Relaxed surfaces of NaGdOs3Si3 (P4/nmm)

Miller indices refer to the conventional cell with roughly a = 4.2 Å, c = 16.2 Å. A slab's termination, or an adsorbate's site, needn't be the most stable one. Unless it was free, the lattice is the bulk crystal's, which may come from another functional.

A (001) slab (2 Gd, 2 Na, 6 Os and 6 Si atoms, net moment 14.1 μB), relaxed in r2SCAN:
16
Lattice="4.202 0 0 0 4.202 0 0 0 29.535" pbc="T T F"
Na 1.051 1.051 7.751
Si 3.152 3.152 8.917
Os 3.152 1.051 9.992
Os 1.051 3.152 9.992
Si 1.051 1.051 11.124
Gd 3.152 3.152 12.313
Si 1.051 1.051 13.635
Os 3.152 1.051 14.768
Os 1.051 3.152 14.768
Si 3.152 3.152 15.9
Gd 1.051 1.051 17.222
Si 3.152 3.152 18.411
Os 3.152 1.051 19.543
Os 1.051 3.152 19.543
Si 1.051 1.051 20.618
Na 3.152 3.152 21.784

A (113) slab (8 Gd, 8 Na, 24 Os and 24 Si atoms, net moment 55.2 μB), relaxed in r2SCAN:
64
Lattice="5.9426 0 0 2.9713 18.447 0 0 0 25.3276" pbc="T T F"
Na 2.971 3.741 7.416
Si 5.943 2.68 7.91
Si 2.971 15.726 8.328
Si 2.971 10.204 8.362
Os 1.681 1.251 8.699
Os 4.261 1.251 8.699
Na 5.943 5.738 8.925
Os 4.64 14.174 8.893
Os 7.245 14.174 8.893
Gd 5.943 17.001 8.862
Os 4.584 8.628 9.003
Os 7.302 8.628 9.003
Gd 5.943 11.296 8.95
Si 2.971 18.056 9.305
Si 2.971 12.482 9.411
Si 2.971 6.957 9.583
Si 2.971 1.593 10.654
Si 5.943 14.453 10.838
Si 5.943 8.86 10.922
Na 5.943 2.589 10.975
Os 4.437 18.276 11.218
Os 7.449 18.276 11.218
Os 4.424 12.696 11.343
Os 7.461 12.696 11.343
Gd 2.971 9.857 11.433
Gd 2.971 15.595 11.395
Os 1.494 7.104 11.459
Os 4.449 7.104 11.459
Na 2.971 4.418 11.599
Si 5.943 16.624 12.025
Si 5.943 11.025 12.113
Si 5.943 5.447 12.26
Si 5.943 0.078 13.068
Si 2.971 12.947 13.214
Si 2.971 7.348 13.303
Na 2.971 1.107 13.728
Gd 5.943 8.377 13.933
Gd 5.943 14.116 13.895
Os 4.465 16.868 13.868
Os 7.42 16.868 13.868
Os 4.49 11.276 13.985
Os 7.395 11.276 13.985
Os 1.465 5.696 14.109
Os 4.477 5.696 14.109
Na 5.943 2.936 14.353
Si 2.971 15.112 14.405
Si 2.971 9.52 14.489
Si 2.971 3.932 14.673
Si 5.943 17.016 15.744
Si 5.943 11.49 15.917
Si 5.943 5.916 16.023
Os 4.33 15.344 16.324
Os 7.555 15.344 16.324
Os 1.669 9.798 16.434
Os 4.273 9.798 16.434
Gd 2.971 12.676 16.377
Na 2.971 18.234 16.403
Gd 2.971 6.971 16.466
Os 1.681 4.275 16.629
Os 4.261 4.275 16.629
Si 5.943 8.246 17
Si 5.943 13.768 16.965
Si 5.943 2.845 17.418
Na 2.971 1.784 17.912

A (101) slab (6 Gd, 6 Na, 18 Os and 18 Si atoms, net moment 43.1 μB), relaxed in r2SCAN:
48
Lattice="4.202 0 0 0 16.6881 0 0 0 28.4963" pbc="T T F"
Si 1.051 10.433 7.457
Os 3.152 11.223 7.944
Gd 1.051 13.401 8.574
Na 3.152 8.392 8.925
Os 3.152 15.488 9.348
Si 1.051 16.563 9.517
Os 1.051 10.465 9.85
Si 1.051 2.272 10.249
Si 3.152 11.512 10.272
Os 3.152 3.264 10.689
Na 1.051 5.485 10.838
Si 3.152 13.846 11.008
Os 1.051 14.956 11.313
Si 1.051 8.688 11.457
Os 3.152 9.714 11.807
Gd 3.152 0.606 11.957
Gd 1.051 11.978 12.545
Os 1.051 2.799 12.613
Si 3.152 3.853 12.914
Na 3.152 6.933 13.255
Os 3.152 14.391 13.287
Si 1.051 15.48 13.637
Os 1.051 9.129 13.818
Si 3.152 10.209 14.141
Si 1.051 1.189 14.355
Os 3.152 2.269 14.679
Si 3.152 12.606 14.859
Na 1.051 4.465 15.242
Os 1.051 13.695 15.209
Si 1.051 7.544 15.582
Os 3.152 8.599 15.883
Gd 3.152 16.108 15.951
Gd 1.051 10.792 16.539
Os 1.051 1.684 16.69
Si 3.152 2.709 17.039
Os 3.152 13.13 17.184
Si 1.051 14.24 17.489
Na 3.152 5.913 17.659
Os 1.051 8.134 17.807
Si 3.152 9.126 18.247
Si 1.051 16.574 18.224
Os 3.152 0.932 18.647
Si 3.152 11.523 18.98
Os 1.051 12.598 19.148
Na 1.051 3.005 19.571
Gd 3.152 14.685 19.922
Os 1.051 0.174 20.552
Si 3.152 0.965 21.039

A (101) slab (10 Gd, 10 Na, 30 Os and 30 Si atoms, net moment 71.5 μB), relaxed in r2SCAN:
80
Lattice="4.202 0 0 0 16.6881 0 0 0 36.6295" pbc="T T F"
Si 1.051 10.362 7.568
Os 3.152 11.145 8.053
Gd 1.051 13.333 8.624
Na 3.152 8.348 9.081
Os 3.152 15.409 9.347
Si 1.051 16.484 9.477
Os 1.051 10.433 9.966
Si 1.051 2.212 10.115
Si 3.152 11.486 10.375
Os 3.152 3.221 10.522
Na 1.051 5.475 10.832
Si 3.152 13.822 11.063
Os 1.051 14.926 11.329
Si 1.051 8.689 11.598
Gd 3.152 0.58 11.877
Os 3.152 9.725 11.945
Os 1.051 2.789 12.458
Gd 1.051 12.01 12.646
Si 3.152 3.864 12.731
Na 3.152 6.958 13.349
Os 3.152 14.402 13.339
Si 1.051 15.492 13.641
Os 1.051 9.181 13.953
Si 1.051 1.211 14.239
Si 3.152 10.267 14.272
Os 3.152 2.303 14.517
Na 1.051 4.502 15.045
Si 3.152 12.695 14.996
Os 1.051 13.799 15.317
Si 1.051 7.596 15.713
Os 3.152 8.633 16.002
Gd 3.152 16.211 15.964
Os 1.051 1.748 16.558
Gd 1.051 10.862 16.626
Si 3.152 2.787 16.831
Os 3.152 13.261 17.311
Na 3.152 5.867 17.472
Si 1.051 14.371 17.624
Os 1.051 8.085 18.035
Si 1.051 0.112 18.297
Si 3.152 9.17 18.332
Os 3.152 1.196 18.595
Si 3.152 11.598 19.005
Na 1.051 3.415 19.158
Os 1.051 12.709 19.318
Si 1.051 6.495 19.798
Gd 3.152 15.107 20.003
Os 3.152 7.534 20.071
Os 1.051 0.649 20.628
Gd 1.051 9.759 20.665
Si 3.152 1.686 20.916
Os 3.152 12.171 21.313
Na 3.152 4.78 21.585
Si 1.051 13.275 21.633
Os 1.051 6.979 22.112
Si 3.152 8.07 22.391
Si 1.051 15.703 22.358
Os 3.152 0.101 22.677
Si 3.152 10.478 22.988
Na 1.051 2.323 23.28
Os 1.051 11.568 23.29
Si 1.051 5.417 23.898
Gd 3.152 13.96 23.984
Os 3.152 6.493 24.172
Os 1.051 16.245 24.684
Gd 1.051 8.701 24.753
Si 3.152 0.592 25.032
Os 3.152 11.044 25.301
Si 1.051 12.148 25.566
Na 3.152 3.807 25.797
Os 1.051 6.061 26.107
Si 1.051 14.484 26.255
Si 3.152 7.07 26.515
Os 3.152 15.537 26.664
Si 3.152 9.486 27.152
Os 1.051 10.56 27.283
Na 1.051 0.934 27.549
Gd 3.152 12.637 28.006
Os 1.051 14.825 28.577
Si 3.152 15.608 29.061

A (100) slab (6 Gd, 6 Na, 18 Os and 18 Si atoms, net moment 42.5 μB), relaxed in r2SCAN:
48
Lattice="4.202 0 0 0 16.1504 0 0 0 25.8851" pbc="T T F"
Na 1.051 9.201 7.326
Si 1.051 5.687 7.64
Si 1.051 12.621 7.651
Si 1.051 15.154 7.68
Os 3.152 0.081 7.822
Gd 1.051 2.41 7.777
Os 3.152 4.677 7.779
Os 3.152 11.545 7.777
Na 3.152 7.071 9.658
Si 3.152 10.294 9.712
Os 1.051 11.404 9.738
Os 1.051 4.761 9.835
Gd 3.152 13.717 9.76
Os 1.051 0.021 9.855
Si 3.152 1.17 9.888
Si 3.152 3.635 9.887
Na 1.051 9.051 11.827
Os 3.152 11.342 11.848
Gd 1.051 2.486 11.945
Os 3.152 4.833 11.93
Si 1.051 5.903 11.926
Si 1.051 12.47 11.862
Si 1.051 14.975 11.914
Os 3.152 16.126 11.913
Gd 3.152 13.664 13.94
Os 1.051 0.024 13.972
Si 3.152 1.175 13.972
Si 3.152 3.68 14.023
Os 1.051 4.808 14.037
Si 3.152 10.247 13.959
Os 1.051 11.318 13.955
Na 3.152 7.099 14.058
Os 3.152 11.39 16.05
Si 1.051 12.516 15.998
Si 1.051 14.98 15.997
Os 3.152 16.129 16.03
Gd 1.051 2.434 16.125
Os 3.152 4.746 16.147
Si 1.051 5.857 16.173
Na 1.051 9.08 16.227
Os 1.051 4.605 18.108
Os 1.051 11.473 18.106
Gd 3.152 13.74 18.108
Os 1.051 16.07 18.063
Si 3.152 0.996 18.205
Si 3.152 3.529 18.234
Si 3.152 10.463 18.245
Na 3.152 6.949 18.559

A (112) slab (8 Gd, 8 Na, 24 Os and 24 Si atoms, net moment 54.9 μB), relaxed in r2SCAN with the first 25 atoms held:
64
Lattice="5.9426 0 0 0 17.209 0 0 0 26.3977" pbc="T T F"
Si 0 3.958 11.107
Na 2.971 5.103 11.528
Si 2.971 13.582 11.482
Os 1.486 9.653 11.619
Os 4.457 9.653 11.619
Os 1.486 2.426 12.126
Os 4.457 2.426 12.126
Na 0 6.976 12.217
Si 0 15.706 12.263
Si 2.971 8.121 12.639
Gd 2.971 16.947 12.72
Si 0 0.854 13.131
Os 1.486 14.131 13.267
Os 4.457 14.131 13.267
Si 0 10.199 13.403
Gd 2.971 11.314 13.814
Si 2.971 2.932 13.895
Na 0 4.077 14.317
Si 0 12.556 14.271
Os 1.486 8.627 14.408
Os 4.457 8.627 14.408
Os 1.486 1.4 14.915
Os 4.457 1.4 14.915
Na 2.971 5.95 15.006
Si 2.971 14.679 15.052
Os 1.531 16.009 7.879
Os 4.412 16.009 7.879
Na 0 5.762 8.003
Si 0 12.095 7.979
Gd 2.971 13.438 8.308
Si 2.971 4.701 8.429
Si 0 14.443 8.663
Os 1.628 10.683 8.899
Os 4.315 10.683 8.899
Os 1.327 3.313 9.321
Os 4.616 3.313 9.321
Na 2.971 7.882 9.273
Si 2.971 16.732 9.568
Gd 0 0.661 9.768
Si 0 9.173 9.793
Si 2.971 1.864 10.318
Os 1.462 15.11 10.485
Os 4.48 15.11 10.485
Si 2.971 11.269 10.739
Gd 0 12.309 11.055
Si 0 6.947 15.241
Gd 0 16.02 15.446
Si 2.971 17.014 15.811
Os 1.472 13.113 16.094
Os 4.471 13.113 16.094
Si 2.971 9.102 16.252
Gd 0 10.296 16.514
Si 0 1.888 16.734
Si 2.971 11.515 16.838
Os 1.285 7.609 17.114
Os 4.658 7.609 17.114
Na 2.971 3.154 17.229
Os 1.596 0.355 17.641
Os 4.347 0.355 17.641
Si 0 13.864 17.713
Gd 2.971 14.999 18.042
Si 2.971 6.285 18.055
Na 0 5.144 18.468
Si 0 16.153 18.627

A (102) slab (6 Gd, 6 Na, 18 Os and 18 Si atoms, net moment 43 μB), relaxed in r2SCAN with the first 28 atoms held:
48
Lattice="4.202 0 0 0 18.2061 0 0 0 30.1063" pbc="T T F"
Os 3.152 7.67 11.919
Si 1.051 17.073 12.075
Os 1.051 12.872 12.257
Os 3.152 18.074 12.596
Na 3.152 4.654 12.718
Gd 1.051 9.725 12.988
Gd 3.152 15.049 13.391
Na 1.051 1.914 13.661
Os 1.051 6.7 13.783
Os 3.152 11.902 14.121
Si 3.152 7.701 14.303
Os 1.051 17.105 14.46
Si 1.051 12.906 14.643
Si 3.152 18.068 14.961
Si 1.051 4.767 15.145
Si 3.152 9.929 15.463
Os 3.152 5.73 15.646
Si 1.051 15.134 15.803
Os 1.051 10.932 15.985
Os 3.152 16.135 16.324
Na 3.152 2.714 16.446
Gd 1.051 7.785 16.716
Gd 3.152 13.11 17.118
Na 1.051 18.181 17.388
Os 1.051 4.76 17.51
Os 3.152 9.963 17.849
Si 3.152 5.761 18.031
Os 1.051 15.165 18.187
Si 1.051 9.038 7.711
Os 3.152 9.773 8.311
Na 3.152 6.809 8.882
Gd 1.051 11.807 9.33
Os 1.051 8.715 10.076
Os 3.152 13.81 10.479
Si 3.152 9.681 10.656
Si 1.051 14.834 10.864
Si 1.051 6.74 11.399
Si 3.152 11.852 11.769
Si 1.051 10.982 18.338
Si 3.152 16.095 18.707
Si 3.152 8 19.242
Si 1.051 13.154 19.451
Os 1.051 9.025 19.627
Os 3.152 14.119 20.031
Gd 3.152 11.028 20.776
Na 1.051 16.026 21.225
Os 1.051 13.062 21.795
Si 3.152 13.797 22.395

A (201) slab (10 Gd, 10 Na, 30 Os and 30 Si atoms, net moment 71.6 μB), relaxed in r2SCAN:
80
Lattice="4.202 0 0 0 32.573 0 0 0 25.5399" pbc="T T F"
Na 3.152 9.156 7.174
Si 1.051 26.631 7.602
Os 1.051 11.139 8.008
Si 3.152 12.223 8.049
Os 3.152 27.449 7.994
Gd 1.051 29.734 8.299
Si 3.152 14.709 8.433
Os 1.051 15.753 8.742
Os 3.152 31.96 8.726
Si 1.051 0.479 8.752
Si 1.051 2.967 9.145
Gd 3.152 18.057 9.073
Na 3.152 24.648 9.302
Os 3.152 4.013 9.449
Na 1.051 6.271 9.379
Os 1.051 20.271 9.438
Si 3.152 21.289 9.446
Si 1.051 9.591 9.727
Os 3.152 10.687 9.922
Os 1.051 27.033 9.969
Si 3.152 28.136 10.231
Gd 1.051 12.975 10.297
Si 3.152 30.568 10.605
Os 3.152 15.375 10.734
Os 1.051 31.706 10.742
Si 1.051 16.497 10.957
Gd 3.152 1.549 11.059
Os 1.051 3.807 11.416
Si 1.051 18.931 11.363
Os 3.152 20.058 11.486
Si 3.152 4.897 11.579
Na 1.051 22.382 11.612
Na 3.152 8.058 11.699
Si 1.051 25.499 11.805
Os 1.051 10.288 12.005
Os 3.152 26.565 11.998
Si 3.152 11.406 12.183
Gd 1.051 28.977 12.385
Si 3.152 13.857 12.572
Os 1.051 14.971 12.753
Os 3.152 31.449 12.786
Si 1.051 32.563 12.968
Gd 3.152 17.443 13.155
Si 1.051 2.441 13.357
Os 3.152 3.559 13.535
Os 1.051 19.855 13.542
Si 3.152 20.922 13.735
Na 1.051 5.789 13.841
Na 3.152 24.038 13.928
Si 1.051 8.951 13.961
Os 3.152 10.04 14.124
Os 1.051 26.362 14.054
Si 3.152 27.489 14.177
Gd 1.051 12.298 14.481
Si 3.152 29.924 14.583
Os 3.152 14.715 14.798
Os 1.051 31.045 14.806
Si 1.051 15.852 14.935
Gd 3.152 0.872 15.243
Si 1.051 18.284 15.308
Os 1.051 3.161 15.617
Os 3.152 19.387 15.571
Si 3.152 4.256 15.813
Os 1.051 9.834 16.09
Si 1.051 25.131 16.094
Os 3.152 26.149 16.102
Na 3.152 7.576 16.161
Na 1.051 21.772 16.238
Si 3.152 10.88 16.395
Gd 1.051 28.363 16.466
Si 3.152 13.368 16.788
Os 1.051 14.46 16.814
Os 3.152 30.667 16.798
Si 1.051 31.711 17.107
Gd 3.152 16.687 17.24
Si 1.051 1.624 17.491
Os 3.152 2.708 17.532
Os 1.051 18.971 17.545
Si 3.152 19.789 17.938
Na 1.051 4.691 18.366

A (112) slab (8 Gd, 8 Na, 24 Os and 24 Si atoms, net moment 55.6 μB), relaxed in r2SCAN:
64
Lattice="5.9426 0 0 0 17.209 0 0 0 26.0273" pbc="T T F"
Na 2.971 8.548 7.429
Os 1.33 3.247 7.915
Os 4.612 3.247 7.915
Si 2.971 16.579 8.118
Si 0 9.154 8.156
Gd 0 0.783 8.409
Si 2.971 1.755 8.717
Os 1.296 15.157 8.928
Os 4.646 15.157 8.928
Si 2.971 11.294 9.136
Gd 0 12.377 9.492
Si 0 4.047 9.653
Na 2.971 5.13 9.663
Si 2.971 13.631 9.735
Os 1.478 9.69 9.859
Os 4.464 9.69 9.859
Na 0 6.962 10.43
Os 1.508 2.414 10.55
Os 4.434 2.414 10.55
Si 2.971 8.102 10.848
Si 0 15.767 10.783
Gd 2.971 16.984 11.193
Si 0 0.898 11.602
Os 1.522 14.129 11.61
Os 4.42 14.129 11.61
Si 0 10.2 11.684
Si 2.971 2.929 12.347
Gd 2.971 11.337 12.25
Os 1.489 8.616 12.638
Os 4.454 8.616 12.638
Si 0 12.564 12.589
Na 0 4.082 12.765
Na 2.971 5.945 13.262
Os 1.483 1.411 13.389
Os 4.46 1.411 13.389
Si 2.971 14.672 13.438
Si 0 7.097 13.68
Gd 0 15.899 13.777
Si 2.971 17.036 14.344
Si 2.971 9.129 14.426
Os 1.449 13.107 14.417
Os 4.494 13.107 14.417
Gd 0 10.252 14.834
Si 0 1.925 15.179
Si 2.971 11.469 15.245
Os 1.463 7.613 15.477
Os 4.479 7.613 15.477
Na 2.971 3.065 15.598
Os 1.493 0.337 16.168
Os 4.45 0.337 16.168
Si 0 13.604 16.292
Na 0 4.897 16.364
Si 2.971 5.98 16.375
Gd 2.971 14.859 16.536
Si 0 15.942 16.892
Os 1.675 12.079 17.099
Os 4.268 12.079 17.099
Si 0 8.272 17.31
Gd 2.971 9.243 17.618
Si 2.971 0.873 17.871
Si 0 10.657 17.91
Os 1.641 6.779 18.113
Os 4.302 6.779 18.113
Na 0 1.479 18.598

A (111) slab (8 Gd, 8 Na, 24 Os and 24 Si atoms, net moment 52.9 μB), relaxed in r2SCAN:
64
Lattice="5.9426 0 0 2.9713 16.4214 0 0 0 26.6596" pbc="T T F"
Si 5.943 0.767 7.823
Gd 2.971 2.059 8.25
Os 4.659 11.223 8.28
Os 7.226 11.223 8.28
Si 5.943 3.167 8.357
Na 5.943 6.526 8.443
Si 2.971 5.558 8.715
Na 2.971 8.698 8.753
Os 4.572 15.974 9.054
Os 7.313 15.974 9.054
Si 5.943 9.579 9.352
Si 2.971 12.125 9.714
Os 1.479 4.179 9.823
Os 4.463 4.179 9.823
Gd 5.943 13.215 9.931
Si 2.971 14.555 10.186
Si 2.971 0.384 10.764
Os 4.453 10.633 10.932
Os 7.433 10.633 10.932
Gd 5.943 1.508 10.971
Si 2.971 2.839 11.159
Si 5.943 5.018 11.512
Na 2.971 6.196 11.743
Os 4.446 15.361 11.897
Os 7.439 15.361 11.897
Na 5.943 8.075 12
Si 2.971 9.299 12.216
Si 5.943 11.46 12.611
Os 1.472 3.654 12.788
Os 4.47 3.654 12.788
Gd 2.971 12.617 12.833
Si 5.943 13.942 13.098
Si 2.971 16.213 13.562
Gd 2.971 1.116 13.826
Os 4.47 10.079 13.872
Os 7.415 10.079 13.872
Si 5.943 2.273 14.049
Si 2.971 4.434 14.443
Na 5.943 5.658 14.66
Os 4.468 14.794 14.763
Os 7.417 14.794 14.763
Na 2.971 7.537 14.916
Si 5.943 8.715 15.148
Si 2.971 10.894 15.501
Os 1.49 3.101 15.727
Os 4.453 3.101 15.727
Gd 5.943 12.225 15.688
Si 2.971 13.349 15.895
Si 5.943 15.6 16.474
Gd 5.943 0.518 16.729
Os 4.463 9.554 16.836
Os 7.422 9.554 16.836
Si 2.971 1.609 16.946
Si 5.943 4.154 17.307
Os 4.341 14.181 17.605
Os 7.544 14.181 17.605
Na 2.971 5.035 17.906
Si 2.971 8.175 17.944
Na 5.943 7.207 18.217
Si 5.943 10.566 18.303
Os 1.284 2.51 18.379
Os 4.659 2.51 18.379
Gd 2.971 11.675 18.409
Si 5.943 12.967 18.836
